Relaxed crystal structures

Sc4OsCl4 (C2/c), relaxed in r2SCAN+rVV10:
{"group": "C2/c", "cell": {"a": 11.316, "b": 11.203, "c": 6.123, "beta": 90.84}, "sites": [["Sc", "8f", 0.078, 0.1828, 0.4846], ["Sc", "8f", 0.1814, 0.0775, 0.0136], ["Os", "4e", 0, 0.9902, 0.25], ["Cl", "8f", 0.1205, 0.3036, 0.1026], ["Cl", "8f", 0.192, 0.3873, 0.6036]]}

Na3ScCl6 (P21/c), relaxed in r2SCAN+rVV10:
{"group": "P2_1/n", "cell": {"a": 6.575, "b": 7.103, "c": 9.784, "beta": 90.68}, "sites": [["Sc", "2a", 0, 0, 0], ["Na", "2d", 0, 0, 0.5], ["Na", "4e", 0.5355, 0.9097, 0.2457], ["Cl", "4e", 0.1405, 0.0525, 0.2355], ["Cl", "4e", 0.6914, 0.1763, 0.0652], ["Cl", "4e", 0.1636, 0.2991, 0.926]]}

Au3ScCl6 (R-3), relaxed in r2SCAN+rVV10:
{"group": "R-3", "cell": {"a": 6.298, "c": 20.87}, "sites": [["Sc", "3a", 0, 0, 0], ["Au", "9d", 0.5, 0, 0.5], ["Cl", "18f", 0.3321, 1.0034, 0.0664]]}

ScICl4 (C2/c), relaxed in r2SCAN+rVV10:
{"group": "C2/c", "cell": {"a": 15.814, "b": 7.33, "c": 6.313, "beta": 99.76}, "sites": [["Sc", "4e", 0, 0.1249, 0.25], ["I", "4d", 0.25, 0.25, 0.5], ["Cl", "8f", 0.0877, 0.1178, 0.9603], ["Cl", "8f", 0.0948, 0.3704, 0.4336]]}

ScBr3Cl6 (R-3), relaxed in r2SCAN+rVV10:
{"group": "R-3", "cell": {"a": 7.261, "c": 20.611}, "sites": [["Sc", "3a", 0, 0, 0], ["Br", "9d", 0.5, 0, 0.5], ["Cl", "18f", 0.2927, 0.9966, 0.0636]]}

AuScCl4 (C2/c), relaxed in r2SCAN+rVV10:
{"group": "C2/c", "cell": {"a": 7.313, "b": 17.177, "c": 6.254, "beta": 126.37}, "sites": [["Sc", "4e", 0, 0.0573, 0.75], ["Au", "4c", 0.25, 0.25, 0], ["Cl", "8f", 0.2352, 0.0478, 0.2388], ["Cl", "8f", 0.2632, 0.1524, 0.7582]]}

ScI3Cl6 (R-3), relaxed in r2SCAN+rVV10:
{"group": "R-3", "cell": {"a": 12.208, "c": 7.3}, "sites": [["Sc", "3a", 0, 0, 0], ["I", "9e", 0.5, 0, 0], ["Cl", "18f", 0.1848, 0.1514, 0.1883]]}

ScBrCl4 (C2/c), relaxed in r2SCAN+rVV10:
{"group": "C2/c", "cell": {"a": 14.952, "b": 7.376, "c": 6.324, "beta": 100.64}, "sites": [["Sc", "4e", 0, 0.1226, 0.25], ["Br", "4d", 0.25, 0.25, 0.5], ["Cl", "8f", 0.0936, 0.1158, 0.9654], ["Cl", "8f", 0.0981, 0.3715, 0.4359]]}

Cu3ScCl6 (R-3), relaxed in r2SCAN:
{"group": "R-3", "cell": {"a": 6.449, "c": 19.313}, "sites": [["Sc", "3a", 0, 0, 0], ["Cu", "9d", 0.5, 0, 0.5], ["Cl", "18f", 0.3153, -0.0143, 0.0729]]}

Tl3ScCl6 (P21/c), relaxed in r2SCAN:
{"group": "P2_1/n", "cell": {"a": 7.089, "b": 8.143, "c": 10.539, "beta": 94.13}, "sites": [["Sc", "2a", 0, 0, 0], ["Tl", "2d", 0, 0, 0.5], ["Tl", "4e", 0.5371, 0.9211, 0.2416], ["Cl", "4e", 0.1235, 0.0576, 0.2235], ["Cl", "4e", 0.7042, 0.1556, 0.0362], ["Cl", "4e", 0.1497, 0.26, 0.9298]]}

ScIn3Cl6 (P21/c), no spin, relaxed in r2SCAN+rVV10:
{"group": "P2_1/n", "cell": {"a": 6.69, "b": 8.504, "c": 9.942, "beta": 98.59}, "sites": [["Sc", "2a", 0, 0, 0], ["In", "2d", 0, 0, 0.5], ["In", "4e", 0.557, 0.9216, 0.2483], ["Cl", "4e", 0.1514, 0.0835, 0.2331], ["Cl", "4e", 0.6833, 0.146, 0.0259], ["Cl", "4e", 0.1431, 0.2413, 0.9113]]}

ScIn3Cl6 (P21/c), relaxed in r2SCAN+rVV10:
{"group": "P2_1/c", "cell": {"a": 10.837, "b": 8.604, "c": 12.789, "beta": 111.18}, "sites": [["Sc", "2a", 0, 0, 0], ["Sc", "2d", 0.5, 0, 0.5], ["In", "4e", 0.0953, 0.0945, 0.3284], ["In", "4e", 0.2794, 0.0099, 0.7081], ["In", "4e", 0.3961, 0.5558, 0.6108], ["Cl", "4e", 0.0607, 0.2444, 0.6003], ["Cl", "4e", 0.1643, 0.631, 0.6659], ["Cl", "4e", 0.17, 0.045, 0.9156], ["Cl", "4e", 0.2948, 0.6369, 0.9942], ["Cl", "4e", 0.3646, 0.161, 0.3382], ["Cl", "4e", 0.4658, 0.1923, 0.6308]]}

Au3ScCl6 (P312), relaxed in r2SCAN+rVV10:
{"group": "P312", "cell": {"a": 6.278, "c": 6.94}, "sites": [["Sc", "1a", 0, 0, 0], ["Au", "3k", 0.1655, 0.8345, 0.5], ["Cl", "6l", 0.3332, 0.0022, 0.2]]}

Au3ScCl6 (P-31c), relaxed in r2SCAN+rVV10:
{"group": "P-31c", "cell": {"a": 6.294, "c": 13.863}, "sites": [["Sc", "2c", "1/3", "2/3", 0.25], ["Au", "6g", 0.5, 0, 0], ["Cl", "12i", 0.6663, 0.6712, 0.3502]]}
